Relaxed crystal structures

LiMnSiO4 (Cmcm), relaxed in r2SCAN+U:
{"group": "Cmcm", "cell": {"a": 5.481, "b": 8.001, "c": 6.226}, "sites": [["Li", "4c", 0, 0.3276, 0.25], ["Mn", "4a", 0, 0, 0], ["Si", "4c", 0, 0.6536, 0.25], ["O", "8f", 0, 0.2321, 0.5357], ["O", "8g", 0.2379, 0.527, 0.25]]}

Li2Mn9O16 (P-4), relaxed in r2SCAN+U:
{"group": "P-4", "cell": {"a": 5.884, "c": 8.302}, "sites": [["Li", "2g", 0, 0.5, 0.7502], ["Mn", "1a", 0, 0, 0], ["Mn", "4h", 0.2563, 0.5053, 0.1272], ["Mn", "4h", -0.006, 0.255, 0.3792], ["O", "4h", 0.9711, 0.262, 0.1528], ["O", "4h", 0.4632, 0.2632, 0.1077], ["O", "4h", 0.218, 0.0022, 0.3905], ["O", "4h", 0.2081, 0.4944, 0.3687]]}

MnO2 (P2/m), relaxed in r2SCAN+U:
{"group": "P2/m", "cell": {"a": 19.213, "b": 2.87, "c": 4.512, "beta": 92.6}, "sites": [["Mn", "1a", 0, 0, 0], ["Mn", "2n", 0.1119, 0.5, 0.5216], ["Mn", "2m", 0.2413, 0, 0.501], ["Mn", "2n", 0.3706, 0.5, 0.4969], ["Mn", "1g", 0.5, 0, 0.5], ["O", "2n", 0.0432, 0.5, 0.8103], ["O", "2m", 0.0709, 0, 0.3079], ["O", "2n", 0.1943, 0.5, 0.2984], ["O", "2m", 0.325, 0, 0.2881], ["O", "2n", 0.4549, 0.5, 0.2894], ["O", "2m", 0.5843, 0, 0.293], ["O", "2n", 0.7129, 0.5, 0.2918], ["O", "2m", 0.8405, 0, 0.2794]]}

Mn7SiO12 (P42/nmc), relaxed in r2SCAN+U:
{"group": "P4_2/nmc", "origin": 2, "cell": {"a": 6.689, "c": 9.391}, "sites": [["Mn", "2a", 0.75, 0.25, 0.75], ["Mn", "4d", 0.25, 0.25, 0.2314], ["Mn", "8e", 0, 0, 0], ["Si", "2b", 0.75, 0.25, 0.25], ["O", "8g", 0.25, 0.0168, 0.0909], ["O", "8g", 0.25, 0.0455, 0.3739], ["O", "8g", 0.25, 0.555, 0.649]]}

Mn7SiO12 (P42/nmc), relaxed in HSE06:
{"group": "P4_2/nmc", "origin": 2, "cell": {"a": 6.662, "c": 9.346}, "sites": [["Mn", "2a", 0.75, 0.25, 0.75], ["Mn", "4d", 0.25, 0.25, 0.2316], ["Mn", "8e", 0, 0, 0], ["Si", "2b", 0.75, 0.25, 0.25], ["O", "8g", 0.25, 0.0192, 0.089], ["O", "8g", 0.25, 0.0467, 0.3739], ["O", "8g", 0.25, 0.5549, 0.6486]]}
